Relaxed structures from a DFT study of W substituting for Si at the (112)[1-10] symmetric tilt grain boundary in C11b WSi2

They can include metastable forms and reference structures, such as a clean host or a free molecule. Learned potentials proposed many of the starting structures, and made any amorphous part.

A periodic cell (Si111W57), relaxed in r2SCAN with the first 20 atoms held:
168
Lattice="9.0838 0 0 4.5419 9.0292 0 0 0 28.2656" pbc="T T T"
W 1.135 0.499 0
W 5.677 0.499 0
W 5.677 5.014 0
W 10.219 5.014 0
Si 3.406 3.992 1.119
Si 7.948 3.992 1.119
Si 7.948 8.506 1.119
Si 12.49 8.506 1.119
Si 5.677 2.716 1.341
Si 10.219 2.716 1.341
Si 5.677 7.231 1.341
Si 10.219 7.231 1.341
Si 5.677 2.716 26.925
Si 10.219 2.716 26.925
Si 5.677 7.231 26.925
Si 10.219 7.231 26.925
Si 3.406 3.992 27.147
Si 7.948 3.992 27.147
Si 7.948 8.506 27.147
Si 12.49 8.506 27.147
W 3.406 1.677 2.211
W 7.948 1.677 2.211
W 3.406 6.192 2.21
W 7.948 6.192 2.21
Si 1.135 0.541 2.763
Si 5.677 0.54 2.76
Si 5.677 5.055 2.761
Si 10.219 5.054 2.761
Si 3.406 3.942 3.554
Si 7.948 3.942 3.554
Si 7.948 8.458 3.556
Si 12.49 8.458 3.556
W 5.677 2.807 4.095
W 10.219 2.806 4.096
W 5.677 7.321 4.096
W 10.219 7.321 4.096
Si 3.405 1.686 4.756
Si 7.948 1.686 4.756
Si 3.406 6.2 4.755
Si 7.948 6.2 4.755
Si 1.135 0.547 5.429
Si 5.677 0.545 5.418
Si 5.677 5.061 5.42
Si 10.219 5.06 5.418
W 3.405 3.946 6.102
W 7.948 3.946 6.102
W 7.947 8.462 6.102
W 12.49 8.462 6.102
Si 5.677 2.824 6.71
Si 10.218 2.825 6.712
Si 5.677 7.34 6.709
Si 10.218 7.34 6.714
Si 3.407 1.684 7.406
Si 7.946 1.684 7.406
Si 3.406 6.205 7.408
Si 7.947 6.205 7.408
W 1.135 0.567 8.042
W 5.677 0.568 8.022
W 5.676 5.078 8.019
W 10.218 5.081 8.022
Si 3.41 3.97 8.703
Si 7.943 3.97 8.704
Si 7.942 8.487 8.715
Si 12.494 8.487 8.715
Si 10.218 2.804 9.327
Si 5.676 7.348 9.324
Si 5.676 2.825 9.365
Si 10.218 7.34 9.362
W 3.397 1.709 10.031
W 7.956 1.709 10.032
W 3.404 6.229 10.02
W 7.948 6.229 10.02
Si 5.676 0.56 10.565
Si 5.676 5.096 10.585
Si 10.218 5.091 10.564
Si 1.135 0.578 10.718
Si 3.412 3.976 11.354
Si 7.94 3.976 11.354
Si 7.929 8.49 11.372
Si 12.507 8.49 11.372
W 5.676 2.825 11.892
W 10.218 2.878 11.911
W 5.676 7.274 11.882
W 10.218 7.35 11.915
Si 3.379 1.745 12.729
Si 7.973 1.745 12.729
Si 3.376 6.285 12.778
Si 7.976 6.285 12.778
Si 5.676 0.534 12.989
Si 5.676 5.003 13.006
Si 10.218 5.058 13.008
W 1.134 1.522 14.133
W 3.373 4.016 14.133
W 7.979 4.016 14.132
Si 5.676 8.142 14.133
W 8.085 8.509 14.132
W 12.351 8.509 14.133
Si 5.676 0.534 15.277
Si 5.676 5.003 15.26
Si 10.218 5.058 15.258
Si 3.379 1.745 15.536
Si 7.973 1.745 15.536
Si 3.376 6.285 15.488
Si 7.976 6.285 15.488
W 10.218 7.35 16.35
W 5.676 2.826 16.373
W 10.218 2.878 16.355
W 5.676 7.275 16.383
Si 3.412 3.977 16.912
Si 7.94 3.976 16.912
Si 7.929 8.49 16.893
Si 12.507 8.49 16.893
Si 1.135 0.578 17.547
Si 5.676 0.56 17.7
Si 5.677 5.096 17.681
Si 10.218 5.092 17.702
W 3.396 1.709 18.234
W 7.956 1.709 18.234
W 3.404 6.229 18.245
W 7.949 6.229 18.245
Si 5.676 2.825 18.901
Si 10.218 2.804 18.938
Si 5.676 7.348 18.941
Si 10.218 7.341 18.903
Si 7.942 8.487 19.55
Si 3.41 3.97 19.562
Si 7.943 3.97 19.562
Si 12.494 8.487 19.55
W 1.135 0.567 20.224
W 5.676 0.568 20.243
W 5.676 5.078 20.247
W 10.218 5.082 20.243
Si 3.407 1.684 20.86
Si 7.946 1.684 20.86
Si 3.406 6.205 20.858
Si 7.947 6.205 20.858
Si 5.677 2.824 21.555
Si 10.218 2.826 21.553
Si 5.676 7.34 21.556
Si 10.218 7.34 21.551
W 3.405 3.946 22.164
W 7.948 3.946 22.164
W 7.947 8.463 22.163
W 12.49 8.462 22.163
Si 1.135 0.548 22.836
Si 5.677 0.545 22.848
Si 5.677 5.061 22.846
Si 10.219 5.06 22.848
Si 3.405 1.686 23.509
Si 7.948 1.686 23.509
Si 3.406 6.201 23.511
Si 7.948 6.201 23.511
W 5.677 2.807 24.17
W 10.219 2.806 24.17
W 5.677 7.321 24.169
W 10.219 7.321 24.17
Si 3.406 3.942 24.711
Si 7.948 3.942 24.712
Si 7.948 8.458 24.71
Si 12.49 8.458 24.71
Si 1.135 0.541 25.502
Si 5.677 0.54 25.505
Si 5.677 5.055 25.504
Si 10.219 5.054 25.505
W 3.406 1.677 26.055
W 7.948 1.677 26.055
W 3.406 6.192 26.055
W 7.948 6.192 26.055

A periodic cell (Si111W57), relaxed in r2SCAN with the first 20 atoms held:
168
Lattice="9.0838 0 0 4.5419 9.0292 0 0 0 28.2656" pbc="T T T"
W 1.135 0.499 0
W 5.677 0.499 0
W 5.677 5.014 0
W 10.219 5.014 0
Si 3.406 3.992 1.119
Si 7.948 3.992 1.119
Si 7.948 8.506 1.119
Si 12.49 8.506 1.119
Si 5.677 2.716 1.341
Si 10.219 2.716 1.341
Si 5.677 7.231 1.341
Si 10.219 7.231 1.341
Si 5.677 2.716 26.925
Si 10.219 2.716 26.925
Si 5.677 7.231 26.925
Si 10.219 7.231 26.925
Si 3.406 3.992 27.147
Si 7.948 3.992 27.147
Si 7.948 8.506 27.147
Si 12.49 8.506 27.147
W 3.406 1.677 2.209
W 7.948 1.677 2.207
W 3.406 6.192 2.207
W 7.948 6.192 2.208
Si 1.136 0.538 2.755
Si 5.677 0.538 2.755
Si 5.677 5.053 2.753
Si 10.219 5.053 2.754
Si 7.948 3.942 3.55
Si 12.49 8.457 3.55
Si 3.406 3.942 3.554
Si 7.948 8.457 3.551
W 5.677 2.805 4.091
W 10.219 2.805 4.091
W 5.678 7.321 4.09
W 10.219 7.321 4.09
Si 7.948 1.685 4.749
Si 3.406 6.199 4.748
Si 3.406 1.684 4.751
Si 7.948 6.2 4.751
Si 1.137 0.545 5.41
Si 5.676 0.545 5.41
Si 5.678 5.057 5.405
Si 10.219 5.057 5.405
W 3.406 3.947 6.099
W 7.948 3.942 6.094
W 7.948 8.463 6.099
W 12.49 8.46 6.097
Si 5.673 2.823 6.704
Si 10.224 2.823 6.704
Si 5.679 7.339 6.702
Si 10.217 7.339 6.702
Si 3.406 1.692 7.408
Si 7.948 1.683 7.395
Si 3.406 6.191 7.376
Si 7.948 6.198 7.398
W 1.137 0.561 8.015
W 5.675 0.561 8.015
W 5.68 5.081 8.004
W 10.216 5.081 8.004
Si 7.948 3.958 8.694
Si 7.948 8.483 8.702
Si 12.49 8.485 8.694
Si 3.406 3.967 8.757
Si 5.666 2.815 9.346
Si 10.23 2.815 9.346
Si 5.688 7.338 9.354
Si 10.207 7.338 9.354
W 3.406 1.703 10.03
W 7.948 1.698 10.017
W 3.406 6.206 10.011
W 7.948 6.208 10.028
Si 5.683 5.058 10.532
Si 10.213 5.059 10.532
Si 1.132 0.555 10.568
Si 5.68 0.555 10.568
Si 12.489 8.482 11.347
Si 7.947 3.969 11.376
Si 7.947 8.482 11.365
W 3.406 4.146 11.72
W 5.717 2.785 11.886
W 10.179 2.785 11.886
W 5.695 7.345 11.903
W 10.2 7.346 11.904
Si 3.406 1.755 12.769
Si 7.948 1.786 12.815
Si 7.948 6.298 12.791
Si 3.406 6.404 12.851
Si 1.114 0.5 13.019
Si 5.699 0.5 13.019
Si 5.635 5.023 13
Si 10.26 5.023 13
W 7.947 4.009 14.147
W 7.948 8.532 14.141
W 12.49 8.526 14.168
W 3.405 4.013 14.31
Si 5.683 5.044 15.248
Si 10.211 5.043 15.249
Si 1.144 0.531 15.264
Si 5.668 0.531 15.264
Si 3.406 1.781 15.534
Si 7.948 1.802 15.502
Si 3.406 6.31 15.542
Si 7.948 6.307 15.48
W 5.674 2.838 16.369
W 10.221 2.838 16.37
W 5.678 7.36 16.364
W 10.217 7.36 16.364
Si 7.947 3.978 16.906
Si 7.947 8.483 16.919
Si 12.489 8.494 16.918
Si 3.405 3.974 16.968
Si 1.132 0.574 17.705
Si 5.68 0.574 17.705
Si 5.679 5.092 17.702
Si 10.216 5.092 17.703
W 7.947 1.712 18.25
W 7.948 6.226 18.246
W 3.406 1.706 18.254
W 3.406 6.229 18.266
Si 5.676 2.831 18.913
Si 10.219 2.831 18.913
Si 5.678 7.347 18.91
Si 10.217 7.347 18.91
Si 3.406 3.971 19.582
Si 7.948 3.972 19.569
Si 7.948 8.483 19.573
Si 12.49 8.488 19.574
W 1.136 0.571 20.254
W 5.676 0.571 20.254
W 5.677 5.085 20.253
W 10.219 5.085 20.253
Si 3.406 1.689 20.87
Si 7.948 1.692 20.866
Si 3.406 6.207 20.871
Si 7.948 6.205 20.865
Si 5.677 2.829 21.561
Si 10.218 2.829 21.561
Si 5.677 7.344 21.56
Si 10.219 7.344 21.56
W 3.406 3.95 22.175
W 7.948 3.95 22.172
W 7.948 8.464 22.172
W 12.49 8.464 22.173
Si 1.135 0.548 22.854
Si 5.677 0.548 22.854
Si 5.677 5.063 22.854
Si 10.219 5.063 22.854
Si 3.406 1.688 23.517
Si 7.948 1.689 23.515
Si 3.406 6.203 23.517
Si 7.948 6.203 23.515
W 5.677 2.808 24.177
W 10.219 2.808 24.177
W 5.677 7.323 24.176
W 10.219 7.323 24.176
Si 3.406 3.944 24.716
Si 7.948 3.945 24.715
Si 7.948 8.459 24.715
Si 12.49 8.459 24.715
Si 1.135 0.541 25.509
Si 5.677 0.541 25.509
Si 5.677 5.056 25.509
Si 10.219 5.056 25.509
W 3.406 1.678 26.06
W 7.948 1.678 26.059
W 3.406 6.193 26.06
W 7.948 6.193 26.059

A periodic cell (Si111W57), relaxed in r2SCAN with the first 20 atoms held:
168
Lattice="9.0838 0 0 4.5419 9.0292 0 0 0 28.2656" pbc="T T T"
W 1.135 0.499 0
W 5.677 0.499 0
W 5.677 5.014 0
W 10.219 5.014 0
Si 3.406 3.992 1.119
Si 7.948 3.992 1.119
Si 7.948 8.506 1.119
Si 12.49 8.506 1.119
Si 5.677 2.716 1.341
Si 10.219 2.716 1.341
Si 5.677 7.231 1.341
Si 10.219 7.231 1.341
Si 5.677 2.716 26.925
Si 10.219 2.716 26.925
Si 5.677 7.231 26.925
Si 10.219 7.231 26.925
Si 3.406 3.992 27.147
Si 7.948 3.992 27.147
Si 7.948 8.506 27.147
Si 12.49 8.506 27.147
W 3.406 1.676 2.209
W 7.948 1.676 2.21
W 3.406 6.191 2.211
W 7.948 6.19 2.211
Si 1.135 0.538 2.756
Si 5.677 0.538 2.756
Si 5.677 5.053 2.756
Si 10.219 5.053 2.756
Si 3.406 3.941 3.552
Si 7.948 3.941 3.552
Si 7.948 8.455 3.551
Si 12.49 8.456 3.552
W 5.678 2.804 4.094
W 10.219 2.804 4.094
W 5.678 7.32 4.094
W 10.219 7.32 4.094
Si 3.406 1.683 4.749
Si 7.948 1.684 4.752
Si 3.406 6.199 4.752
Si 7.948 6.198 4.751
Si 1.135 0.542 5.412
Si 5.678 0.542 5.412
Si 5.677 5.057 5.413
Si 10.219 5.057 5.413
W 3.406 3.944 6.098
W 7.948 3.945 6.1
W 7.948 8.457 6.098
W 12.49 8.459 6.1
Si 5.678 2.823 6.704
Si 10.218 2.823 6.704
Si 5.678 7.337 6.705
Si 10.218 7.337 6.705
Si 3.406 1.676 7.386
Si 7.948 1.685 7.403
Si 3.406 6.199 7.403
Si 7.948 6.196 7.401
W 1.135 0.563 8.019
W 5.677 0.563 8.019
W 5.674 5.079 8.022
W 10.222 5.078 8.022
Si 3.406 3.962 8.692
Si 7.948 3.967 8.7
Si 7.948 8.477 8.699
Si 12.49 8.475 8.694
Si 5.681 2.82 9.345
Si 10.216 2.82 9.345
Si 5.676 7.334 9.354
Si 10.22 7.334 9.354
W 3.406 1.704 10.018
W 7.948 1.706 10.024
W 3.406 6.205 10.027
W 7.948 6.218 10.024
Si 1.136 0.554 10.565
Si 5.676 0.554 10.565
Si 5.678 5.078 10.572
Si 10.219 5.078 10.572
Si 7.948 3.981 11.346
Si 12.49 8.478 11.345
Si 3.406 3.992 11.369
Si 7.948 8.487 11.386
W 5.69 2.826 11.914
W 10.208 2.826 11.914
W 5.662 7.327 11.892
W 10.234 7.327 11.892
W 3.408 1.813 12.822
Si 7.949 1.793 12.778
Si 3.406 6.312 12.796
Si 7.948 6.31 12.777
Si 1.105 0.488 13
Si 5.708 0.487 13
Si 5.696 5.055 13.019
Si 10.2 5.055 13.019
W 7.947 4.013 14.107
W 7.946 8.564 14.133
W 12.489 8.55 14.119
W 3.403 4.029 14.168
Si 1.117 0.532 15.271
Si 5.692 0.532 15.271
Si 5.683 5.048 15.261
Si 10.209 5.048 15.262
Si 3.405 1.801 15.542
Si 7.947 1.814 15.483
Si 3.405 6.336 15.504
Si 7.947 6.316 15.497
W 5.681 2.845 16.368
W 10.213 2.845 16.368
W 5.678 7.36 16.362
W 10.216 7.36 16.363
Si 3.405 3.992 16.918
Si 7.947 3.982 16.914
Si 7.947 8.492 16.925
Si 12.489 8.497 16.915
Si 1.132 0.575 17.709
Si 5.678 0.575 17.709
Si 5.674 5.096 17.704
Si 10.22 5.096 17.704
W 3.405 1.717 18.243
W 7.947 1.713 18.242
W 7.947 6.227 18.243
W 3.405 6.231 18.251
Si 5.679 2.836 18.908
Si 10.215 2.836 18.908
Si 5.677 7.348 18.91
Si 10.217 7.348 18.91
Si 3.405 3.976 19.571
Si 7.947 3.974 19.569
Si 7.947 8.489 19.571
Si 12.489 8.489 19.571
W 5.677 5.087 20.25
W 10.218 5.088 20.25
W 1.136 0.573 20.25
W 5.675 0.573 20.25
Si 3.406 1.693 20.867
Si 7.947 1.692 20.864
Si 3.405 6.208 20.866
Si 7.947 6.206 20.865
Si 5.677 2.831 21.558
Si 10.218 2.831 21.558
Si 5.677 7.345 21.559
Si 10.218 7.346 21.559
W 3.406 3.951 22.169
W 7.948 3.951 22.169
W 7.947 8.466 22.169
W 12.489 8.466 22.17
Si 1.135 0.549 22.853
Si 5.677 0.549 22.853
Si 5.677 5.064 22.852
Si 10.219 5.064 22.852
Si 3.406 1.689 23.515
Si 7.948 1.689 23.514
Si 3.406 6.204 23.514
Si 7.948 6.204 23.514
W 5.677 2.809 24.174
W 10.219 2.809 24.174
W 5.677 7.324 24.174
W 10.219 7.324 24.174
Si 3.406 3.945 24.714
Si 7.948 3.945 24.714
Si 7.948 8.459 24.714
Si 12.49 8.459 24.714
Si 1.135 0.541 25.508
Si 5.677 0.541 25.508
Si 5.677 5.056 25.508
Si 10.219 5.056 25.508
W 3.406 1.679 26.058
W 7.948 1.678 26.058
W 3.406 6.193 26.058
W 7.948 6.193 26.058

A periodic cell (Si111W57), relaxed in r2SCAN with the first 20 atoms held:
168
Lattice="9.0838 0 0 4.5419 9.0292 0 0 0 28.2656" pbc="T T T"
W 1.135 0.499 0
W 5.677 0.499 0
W 5.677 5.014 0
W 10.219 5.014 0
Si 3.406 3.992 1.119
Si 7.948 3.992 1.119
Si 7.948 8.506 1.119
Si 12.49 8.506 1.119
Si 5.677 2.716 1.341
Si 10.219 2.716 1.341
Si 5.677 7.231 1.341
Si 10.219 7.231 1.341
Si 5.677 2.716 26.925
Si 10.219 2.716 26.925
Si 5.677 7.231 26.925
Si 10.219 7.231 26.925
Si 3.406 3.992 27.147
Si 7.948 3.992 27.147
Si 7.948 8.506 27.147
Si 12.49 8.506 27.147
W 3.408 1.678 2.213
W 7.946 1.678 2.213
W 3.404 6.194 2.216
W 7.95 6.194 2.216
Si 1.135 0.539 2.737
Si 5.677 5.051 2.748
Si 5.677 0.541 2.756
Si 10.219 5.059 2.756
Si 3.406 3.946 3.552
Si 7.947 3.946 3.552
Si 7.949 8.461 3.555
Si 12.489 8.461 3.555
W 5.677 2.808 4.1
W 10.219 2.812 4.089
W 5.677 7.321 4.088
W 10.219 7.329 4.109
Si 3.409 1.694 4.752
Si 7.944 1.693 4.752
Si 3.406 6.205 4.755
Si 7.947 6.205 4.755
Si 1.135 0.541 5.35
Si 5.676 0.544 5.426
Si 5.676 5.06 5.411
Si 10.218 5.07 5.418
W 3.41 3.958 6.104
W 7.942 3.958 6.104
W 7.942 8.468 6.122
W 12.494 8.468 6.122
Si 5.676 2.822 6.702
Si 10.218 2.851 6.692
Si 5.676 7.329 6.687
Si 10.218 7.344 6.725
Si 3.422 1.705 7.387
Si 7.931 1.705 7.388
Si 3.399 6.204 7.414
Si 7.953 6.204 7.414
W 1.134 0.593 7.912
W 5.676 0.58 8.049
W 5.676 5.073 8.021
W 10.218 5.08 8.03
Si 3.403 3.975 8.712
Si 7.95 3.975 8.712
Si 7.938 8.491 8.743
Si 12.497 8.491 8.745
Si 5.675 7.196 9.324
Si 5.677 2.831 9.369
Si 10.218 2.847 9.378
Si 10.218 7.344 9.391
W 3.409 1.722 10.047
W 7.944 1.722 10.047
W 3.39 6.205 10.048
W 7.962 6.205 10.047
W 1.138 0.413 10.416
Si 5.677 0.563 10.596
Si 5.676 5.06 10.608
Si 10.218 5.078 10.59
Si 3.402 3.973 11.393
Si 7.95 3.974 11.393
Si 7.958 8.489 11.464
Si 12.48 8.49 11.462
W 5.676 2.816 11.921
W 10.218 2.821 11.921
W 10.218 7.342 11.935
W 5.676 7.319 11.96
Si 3.405 1.793 12.846
Si 7.946 1.792 12.844
Si 3.394 6.293 12.833
Si 7.958 6.292 12.833
Si 1.133 0.519 13.011
Si 5.676 0.518 13.042
Si 5.676 4.996 13.046
Si 10.218 5.019 13.036
W 3.399 4.009 14.149
W 7.953 4.01 14.149
W 7.952 8.525 14.174
W 12.482 8.525 14.175
Si 1.134 0.52 15.259
Si 5.676 0.518 15.278
Si 5.676 5.045 15.276
Si 10.218 5.039 15.275
Si 3.405 1.792 15.506
Si 7.947 1.792 15.506
Si 3.402 6.304 15.509
Si 7.95 6.304 15.509
W 5.676 2.836 16.364
W 10.218 2.833 16.36
W 5.676 7.349 16.365
W 10.217 7.346 16.371
Si 3.405 3.97 16.916
Si 7.947 3.97 16.915
Si 7.947 8.486 16.921
Si 12.488 8.486 16.921
Si 1.134 0.57 17.703
Si 5.676 0.569 17.71
Si 5.676 5.083 17.711
Si 10.218 5.081 17.709
W 3.405 1.707 18.248
W 7.947 1.707 18.248
W 3.405 6.22 18.247
W 7.947 6.219 18.248
Si 5.676 2.825 18.909
Si 10.218 2.825 18.908
Si 5.676 7.341 18.91
Si 10.218 7.34 18.913
Si 3.405 3.966 19.571
Si 7.947 3.966 19.571
Si 7.947 8.481 19.572
Si 12.489 8.481 19.572
W 1.134 0.566 20.251
W 5.676 0.566 20.253
W 5.676 5.081 20.253
W 10.218 5.08 20.252
Si 3.405 1.686 20.866
Si 7.947 1.686 20.865
Si 3.405 6.2 20.866
Si 7.947 6.2 20.866
Si 5.676 2.825 21.559
Si 10.218 2.825 21.559
Si 5.676 7.34 21.559
Si 10.218 7.34 21.56
W 3.406 3.946 22.171
W 7.947 3.946 22.171
W 7.948 8.46 22.171
W 12.489 8.46 22.171
Si 1.135 0.545 22.852
Si 5.677 0.545 22.853
Si 5.677 5.059 22.853
Si 10.219 5.059 22.853
Si 3.406 1.686 23.515
Si 7.948 1.686 23.515
Si 3.406 6.2 23.515
Si 7.948 6.2 23.515
W 5.677 2.806 24.176
W 10.219 2.806 24.175
W 5.677 7.321 24.176
W 10.219 7.32 24.176
Si 3.406 3.942 24.714
Si 7.948 3.942 24.714
Si 7.948 8.457 24.714
Si 12.49 8.457 24.714
Si 1.135 0.54 25.506
Si 5.677 0.54 25.507
Si 5.677 5.055 25.506
Si 10.219 5.054 25.507
W 3.406 1.677 26.059
W 7.948 1.677 26.059
W 3.407 6.192 26.059
W 7.948 6.192 26.059

A slab (Si111W57), relaxed in r2SCAN with the first 20 atoms held:
168
Lattice="9.0838 0 0 4.5419 9.0292 0 0 0 40.47" pbc="T T F"
Si 5.676 2.762 17.906
Si 10.218 2.762 17.906
Si 5.676 7.276 17.906
Si 10.218 7.276 17.906
Si 3.405 4.038 18.129
Si 7.947 4.038 18.129
Si 7.947 8.552 18.129
Si 12.489 8.552 18.129
W 1.134 0.542 19.252
W 5.676 0.542 19.252
W 5.676 5.057 19.252
W 10.218 5.057 19.252
Si 3.405 4.036 20.371
Si 7.947 4.036 20.371
Si 7.947 8.551 20.371
Si 12.489 8.551 20.371
Si 5.676 2.761 20.596
Si 10.218 2.761 20.596
Si 5.676 7.275 20.596
Si 10.218 7.275 20.596
Si 3.405 2.213 6.502
Si 7.947 2.213 6.502
Si 3.405 6.727 6.502
Si 7.947 6.727 6.502
W 5.676 2.813 7.374
W 10.218 2.813 7.374
W 5.676 7.327 7.374
W 10.218 7.327 7.374
Si 3.405 4.01 7.986
Si 7.947 4.01 7.986
Si 7.947 8.525 7.986
Si 12.489 8.525 7.986
Si 1.134 0.601 8.485
Si 5.676 0.601 8.485
Si 5.676 5.115 8.485
Si 10.218 5.115 8.485
W 3.405 1.739 9.262
W 7.947 1.739 9.262
W 3.405 6.254 9.262
W 7.947 6.254 9.262
Si 5.676 2.853 9.885
Si 10.218 2.853 9.885
Si 5.676 7.367 9.885
Si 10.218 7.367 9.885
Si 3.405 3.996 10.536
Si 7.947 3.996 10.536
Si 7.947 8.51 10.536
Si 12.489 8.51 10.536
W 1.134 0.604 11.21
W 5.676 0.604 11.21
W 5.676 5.119 11.21
W 10.218 5.119 11.21
Si 3.405 1.728 11.841
Si 7.947 1.728 11.841
Si 3.405 6.243 11.841
Si 7.947 6.243 11.841
Si 5.676 2.861 12.528
Si 10.218 2.861 12.528
Si 5.676 7.376 12.528
Si 10.218 7.376 12.528
W 3.405 3.992 13.151
W 7.947 3.992 13.151
W 7.947 8.507 13.151
W 12.489 8.507 13.151
Si 1.134 0.593 13.814
Si 5.676 0.593 13.814
Si 5.676 5.107 13.814
Si 10.218 5.107 13.814
Si 3.405 1.728 14.492
Si 7.947 1.728 14.492
Si 3.405 6.242 14.492
Si 7.947 6.242 14.492
W 5.676 2.853 15.15
W 10.218 2.853 15.15
W 5.676 7.368 15.15
W 10.218 7.368 15.15
Si 3.405 3.988 15.692
Si 7.947 3.988 15.692
Si 7.947 8.503 15.692
Si 12.489 8.503 15.692
Si 1.134 0.586 16.48
Si 5.676 0.586 16.48
Si 5.676 5.101 16.48
Si 10.218 5.101 16.48
W 3.405 1.722 17.04
W 7.947 1.722 17.04
W 3.405 6.237 17.039
W 7.947 6.237 17.039
W 3.405 1.721 21.464
W 7.947 1.721 21.464
W 3.405 6.236 21.464
W 7.947 6.236 21.464
Si 1.134 0.584 22.018
Si 5.676 0.585 22.018
Si 5.676 5.1 22.019
Si 10.218 5.099 22.017
Si 3.405 3.987 22.808
Si 7.946 3.987 22.808
Si 7.946 8.501 22.808
Si 12.49 8.501 22.808
W 5.676 2.852 23.353
W 10.218 2.852 23.351
W 5.676 7.366 23.355
W 10.218 7.366 23.352
Si 3.405 1.73 24.008
Si 7.947 1.73 24.008
Si 3.405 6.244 24.009
Si 7.947 6.244 24.009
Si 1.134 0.592 24.688
Si 5.676 0.592 24.682
Si 5.676 5.108 24.687
Si 10.218 5.107 24.68
W 3.405 3.994 25.354
W 7.946 3.994 25.354
W 7.948 8.507 25.356
W 12.487 8.507 25.356
Si 5.676 2.872 25.977
Si 10.218 2.869 25.971
Si 5.676 7.383 25.979
Si 10.218 7.385 25.975
Si 3.405 1.729 26.648
Si 7.947 1.729 26.648
Si 3.409 6.247 26.659
Si 7.942 6.247 26.659
W 1.134 0.613 27.293
W 5.676 0.615 27.297
W 5.676 5.13 27.304
W 10.217 5.126 27.297
Si 3.409 4.005 27.955
Si 7.942 4.004 27.954
Si 7.94 8.519 27.959
Si 12.496 8.519 27.959
Si 10.218 2.846 28.59
Si 5.675 2.868 28.625
Si 5.676 7.383 28.638
Si 10.218 7.379 28.62
W 3.394 1.743 29.252
W 7.957 1.743 29.252
W 3.405 6.25 29.26
W 7.947 6.25 29.26
Si 5.676 0.616 29.925
Si 10.218 5.137 29.905
Si 1.134 0.62 30.02
Si 5.676 5.151 29.986
Si 3.437 4 30.584
Si 7.914 4 30.584
Si 7.941 8.492 30.575
Si 12.495 8.492 30.575
W 5.676 2.85 31.208
W 10.217 2.857 31.2
W 5.676 7.43 31.23
W 10.218 7.368 31.204
Si 3.4 1.684 31.885
Si 7.95 1.683 31.884
Si 3.384 6.229 31.999
Si 7.968 6.229 31.999
Si 5.676 0.619 32.481
Si 10.218 5.123 32.476
Si 5.676 5.286 32.727
W 1.132 0.955 33.002
W 3.39 3.918 33.067
W 7.963 3.917 33.067
W 7.941 8.481 33.06
W 12.494 8.481 33.061
Si 5.676 3.276 33.906
Si 5.675 7.563 33.879
Si 10.219 3.337 34.042
Si 10.217 7.894 33.998
